Relaxed structures from a DFT study of CH3CHO adsorbed on Co/Si-terminated CoSi2(110)

They can include metastable forms and reference structures, such as a clean host or a free molecule. Learned potentials proposed many of the starting structures, and made any amorphous part.

A slab (C2Co30H4OSi60), relaxed in rev-vdW-DF2 with the first 54 atoms held:
97
Lattice="11.3475 0 0 -3.7825 10.6985 0 0 0 25" pbc="T T F"
Co 0 0 6
Si 6.935 0.446 6
Si 9.456 1.337 6
Co 5.043 1.783 6
Si 0.63 2.229 6
Si 3.152 3.12 6
Co -1.261 3.566 6
Si 5.674 4.012 6
Si 8.195 4.904 6
Co 3.783 5.349 6
Si -0.63 5.795 6
Si 1.891 6.687 6
Co -2.522 7.132 6
Si 4.413 7.578 6
Si 6.935 8.47 6
Co 2.522 8.915 6
Si -1.891 9.361 6
Si 0.63 10.253 6
Si 1.261 0.446 7.891
Co 8.195 0.892 7.891
Si 3.783 1.337 7.891
Si 6.304 2.229 7.891
Co 1.891 2.675 7.891
Si 8.826 3.12 7.891
Si 0 4.012 7.891
Co 6.935 4.458 7.891
Si 2.522 4.904 7.891
Si 5.043 5.795 7.891
Co 0.63 6.241 7.891
Si 7.565 6.687 7.891
Si -1.261 7.578 7.891
Co 5.674 8.024 7.891
Si 1.261 8.47 7.891
Si 3.782 9.361 7.891
Co -0.63 9.807 7.891
Si 6.304 10.253 7.891
Co 0 0 9.783
Si 6.935 0.446 9.783
Si 9.456 1.337 9.783
Co 5.043 1.783 9.783
Si 0.63 2.229 9.783
Si 3.152 3.12 9.783
Co -1.261 3.566 9.783
Si 5.674 4.012 9.783
Si 8.195 4.904 9.783
Co 3.783 5.349 9.783
Si -0.63 5.795 9.783
Si 1.891 6.687 9.783
Co -2.522 7.132 9.783
Si 4.413 7.578 9.783
Si 6.935 8.47 9.783
Co 2.522 8.915 9.783
Si -1.891 9.361 9.783
Si 0.63 10.253 9.783
Co 8.195 0.881 11.58
Co 1.937 2.679 11.613
Co -0.657 9.812 11.606
Si 1.251 0.471 11.688
Si 3.794 1.323 11.685
Si 6.308 2.204 11.713
Si 8.843 3.102 11.723
Si 0.042 3.997 11.661
Si 2.506 4.906 11.651
Si 5.048 5.808 11.697
Co 0.61 6.245 11.652
Si 7.557 6.682 11.706
Si -1.254 7.588 11.652
Co 5.675 8.048 11.675
Si 1.241 8.489 11.688
Si 3.751 9.372 11.707
Si 6.312 10.285 11.702
Co 6.937 4.446 11.761
Co 5.037 1.611 13.535
Co -1.068 3.373 13.519
Si 5.559 3.952 13.533
Co 3.683 5.362 13.486
Si 1.851 6.759 13.548
Co -2.454 7.186 13.485
Si 4.303 7.587 13.486
Si 7.022 8.562 13.504
Co -0.02 0.172 13.569
Si 7.041 0.482 13.568
Si 9.307 1.276 13.581
Si 3.21 3.072 13.612
Si 8.362 4.876 13.565
Si -0.634 5.685 13.572
Co 2.437 9.007 13.576
Si -1.933 9.444 13.572
Si 0.434 10.161 13.603
Si 0.931 2.275 13.657
O 6.163 4.147 15.081
C 7.56 4.424 15.294
H 8.038 3.486 15.634
H 7.254 6.447 16.023
C 7.705 5.499 16.356
H 8.768 5.679 16.578
H 7.202 5.181 17.283

A slab (C2Co30H4OSi60), relaxed in rev-vdW-DF2 with the first 54 atoms held:
97
Lattice="11.3475 0 0 -3.7825 10.6985 0 0 0 25" pbc="T T F"
Co 0 0 6
Si 6.935 0.446 6
Si 9.456 1.337 6
Co 5.043 1.783 6
Si 0.63 2.229 6
Si 3.152 3.12 6
Co -1.261 3.566 6
Si 5.674 4.012 6
Si 8.195 4.904 6
Co 3.783 5.349 6
Si -0.63 5.795 6
Si 1.891 6.687 6
Co -2.522 7.132 6
Si 4.413 7.578 6
Si 6.935 8.47 6
Co 2.522 8.915 6
Si -1.891 9.361 6
Si 0.63 10.253 6
Si 1.261 0.446 7.891
Co 8.195 0.892 7.891
Si 3.783 1.337 7.891
Si 6.304 2.229 7.891
Co 1.891 2.675 7.891
Si 8.826 3.12 7.891
Si 0 4.012 7.891
Co 6.935 4.458 7.891
Si 2.522 4.904 7.891
Si 5.043 5.795 7.891
Co 0.63 6.241 7.891
Si 7.565 6.687 7.891
Si -1.261 7.578 7.891
Co 5.674 8.024 7.891
Si 1.261 8.47 7.891
Si 3.782 9.361 7.891
Co -0.63 9.807 7.891
Si 6.304 10.253 7.891
Co 0 0 9.783
Si 6.935 0.446 9.783
Si 9.456 1.337 9.783
Co 5.043 1.783 9.783
Si 0.63 2.229 9.783
Si 3.152 3.12 9.783
Co -1.261 3.566 9.783
Si 5.674 4.012 9.783
Si 8.195 4.904 9.783
Co 3.783 5.349 9.783
Si -0.63 5.795 9.783
Si 1.891 6.687 9.783
Co -2.522 7.132 9.783
Si 4.413 7.578 9.783
Si 6.935 8.47 9.783
Co 2.522 8.915 9.783
Si -1.891 9.361 9.783
Si 0.63 10.253 9.783
Co 8.201 0.879 11.635
Co 1.898 2.679 11.614
Co 0.642 6.24 11.61
Co -0.663 9.829 11.625
Si 1.221 0.457 11.727
Si 3.791 1.344 11.699
Si 6.291 2.207 11.704
Si 8.842 3.126 11.68
Si -0.001 4.006 11.696
Co 6.931 4.437 11.659
Si 2.53 4.902 11.695
Si 5.041 5.783 11.694
Si 7.582 6.659 11.681
Si -1.236 7.592 11.655
Co 5.696 8.028 11.744
Si 1.244 8.486 11.686
Si 3.762 9.367 11.7
Si 6.316 10.264 11.72
Si 6.937 0.459 13.543
Si 9.392 1.395 13.503
Si 0.697 2.243 13.542
Si 5.645 4.006 13.519
Si 8.247 4.919 13.51
Si -0.56 5.776 13.546
Co -2.429 7.122 13.488
Si 4.278 7.548 13.463
Si 7.051 8.463 13.542
Co 5.033 1.771 13.578
Si 3.101 3.081 13.56
Co -1.241 3.55 13.574
Co 3.76 5.33 13.566
Si 1.835 6.672 13.564
Co 2.465 8.934 13.562
Si -1.884 9.387 13.57
Si 0.536 10.247 13.56
Co 11.238 0.047 13.686
O 6.323 8.417 15.07
C 6.471 9.86 15.27
H 5.446 10.248 15.4
H -3.019 9.746 16.412
C 7.31 10.15 16.498
H -0.188 0.535 16.677
H 6.827 9.681 17.375

A slab (C2Co30H4OSi60), relaxed in rev-vdW-DF2 with the first 54 atoms held:
97
Lattice="11.3475 0 0 -3.7825 10.6985 0 0 0 25" pbc="T T F"
Co 0 0 6
Si 6.935 0.446 6
Si 9.456 1.337 6
Co 5.043 1.783 6
Si 0.63 2.229 6
Si 3.152 3.12 6
Co -1.261 3.566 6
Si 5.674 4.012 6
Si 8.195 4.904 6
Co 3.783 5.349 6
Si -0.63 5.795 6
Si 1.891 6.687 6
Co -2.522 7.132 6
Si 4.413 7.578 6
Si 6.935 8.47 6
Co 2.522 8.915 6
Si -1.891 9.361 6
Si 0.63 10.253 6
Si 1.261 0.446 7.891
Co 8.195 0.892 7.891
Si 3.783 1.337 7.891
Si 6.304 2.229 7.891
Co 1.891 2.675 7.891
Si 8.826 3.12 7.891
Si 0 4.012 7.891
Co 6.935 4.458 7.891
Si 2.522 4.904 7.891
Si 5.043 5.795 7.891
Co 0.63 6.241 7.891
Si 7.565 6.687 7.891
Si -1.261 7.578 7.891
Co 5.674 8.024 7.891
Si 1.261 8.47 7.891
Si 3.782 9.361 7.891
Co -0.63 9.807 7.891
Si 6.304 10.253 7.891
Co 0 0 9.783
Si 6.935 0.446 9.783
Si 9.456 1.337 9.783
Co 5.043 1.783 9.783
Si 0.63 2.229 9.783
Si 3.152 3.12 9.783
Co -1.261 3.566 9.783
Si 5.674 4.012 9.783
Si 8.195 4.904 9.783
Co 3.783 5.349 9.783
Si -0.63 5.795 9.783
Si 1.891 6.687 9.783
Co -2.522 7.132 9.783
Si 4.413 7.578 9.783
Si 6.935 8.47 9.783
Co 2.522 8.915 9.783
Si -1.891 9.361 9.783
Si 0.63 10.253 9.783
Co 8.172 0.899 11.612
Co 6.939 4.416 11.629
Co 5.69 8.037 11.602
Si 1.241 0.46 11.706
Si 3.781 1.331 11.686
Co 1.911 2.69 11.673
Si 8.85 3.106 11.707
Si 0.001 4 11.704
Si 2.518 4.942 11.666
Si 5.086 5.801 11.653
Co 0.609 6.245 11.68
Si 7.566 6.66 11.689
Si -1.289 7.571 11.702
Si 1.274 8.457 11.669
Si 3.782 9.363 11.692
Co -0.64 9.812 11.69
Si 6.295 10.274 11.694
Si 6.254 2.208 11.752
Si 3.231 3.24 13.433
Co 3.87 5.4 13.492
Si -0.688 5.736 13.515
Si 1.978 6.697 13.49
Si -1.994 9.326 13.505
Si 0.714 10.188 13.452
Co 11.3 0.023 13.57
Si 6.956 0.497 13.557
Si 9.338 1.296 13.585
Si 0.704 2.205 13.592
Co -1.231 3.501 13.582
Si 5.741 4.02 13.607
Si 8.16 4.829 13.571
Co 8.789 7.093 13.564
Si 4.49 7.624 13.552
Si 6.885 8.464 13.555
Co 2.545 8.917 13.56
Co 4.893 1.717 13.697
O 2.176 2.657 14.749
H 2.817 0.706 15.101
C 3.329 1.68 15.081
C 3.864 2.065 16.439
H 4.273 3.085 16.445
H 4.671 1.372 16.724
H 3.064 1.999 17.197

A slab (C2Co30H4OSi60), relaxed in rev-vdW-DF2 with the first 54 atoms held:
97
Lattice="11.3475 0 0 -3.7825 10.6985 0 0 0 25" pbc="T T F"
Co 0 0 6
Si 6.935 0.446 6
Si 9.456 1.337 6
Co 5.043 1.783 6
Si 0.63 2.229 6
Si 3.152 3.12 6
Co -1.261 3.566 6
Si 5.674 4.012 6
Si 8.195 4.904 6
Co 3.783 5.349 6
Si -0.63 5.795 6
Si 1.891 6.687 6
Co -2.522 7.132 6
Si 4.413 7.578 6
Si 6.935 8.47 6
Co 2.522 8.915 6
Si -1.891 9.361 6
Si 0.63 10.253 6
Si 1.261 0.446 7.891
Co 8.195 0.892 7.891
Si 3.783 1.337 7.891
Si 6.304 2.229 7.891
Co 1.891 2.675 7.891
Si 8.826 3.12 7.891
Si 0 4.012 7.891
Co 6.935 4.458 7.891
Si 2.522 4.904 7.891
Si 5.043 5.795 7.891
Co 0.63 6.241 7.891
Si 7.565 6.687 7.891
Si -1.261 7.578 7.891
Co 5.674 8.024 7.891
Si 1.261 8.47 7.891
Si 3.782 9.361 7.891
Co -0.63 9.807 7.891
Si 6.304 10.253 7.891
Co 0 0 9.783
Si 6.935 0.446 9.783
Si 9.456 1.337 9.783
Co 5.043 1.783 9.783
Si 0.63 2.229 9.783
Si 3.152 3.12 9.783
Co -1.261 3.566 9.783
Si 5.674 4.012 9.783
Si 8.195 4.904 9.783
Co 3.783 5.349 9.783
Si -0.63 5.795 9.783
Si 1.891 6.687 9.783
Co -2.522 7.132 9.783
Si 4.413 7.578 9.783
Si 6.935 8.47 9.783
Co 2.522 8.915 9.783
Si -1.891 9.361 9.783
Si 0.63 10.253 9.783
Si 3.738 1.329 11.647
Co 1.869 2.689 11.608
Co 0.639 6.248 11.612
Co -0.625 9.791 11.611
Si 1.266 0.443 11.683
Si 6.237 2.231 11.72
Si 8.859 3.121 11.697
Si 0.002 4.032 11.687
Co 6.939 4.447 11.721
Si 2.535 4.902 11.692
Si 5.047 5.802 11.672
Si 7.586 6.698 11.681
Si -1.253 7.574 11.683
Co 5.691 8.023 11.665
Si 1.275 8.47 11.691
Si 3.791 9.332 11.668
Si 6.304 10.268 11.693
Co 8.143 0.907 11.76
Si 8.344 4.975 13.408
Si 9.568 1.376 13.488
Co 4.856 1.688 13.537
Si 3.119 3.097 13.54
Co 3.829 5.313 13.538
Si 1.925 6.67 13.512
Si 4.373 7.547 13.538
Si 6.994 8.483 13.489
Co 0.038 0.006 13.552
Si 6.952 0.387 13.631
Si 0.708 2.246 13.555
Co -1.191 3.595 13.57
Si 5.702 3.953 13.628
Si -0.528 5.835 13.571
Co -2.471 7.157 13.564
Co 2.533 8.926 13.554
Si -1.826 9.392 13.555
Si 0.584 10.144 13.568
O 6.336 1.477 14.873
C 6.577 2.912 15.122
H 7.671 3.064 15.076
H 4.951 3.105 16.546
C 6.04 3.249 16.494
H 6.257 4.303 16.723
H 6.518 2.618 17.261
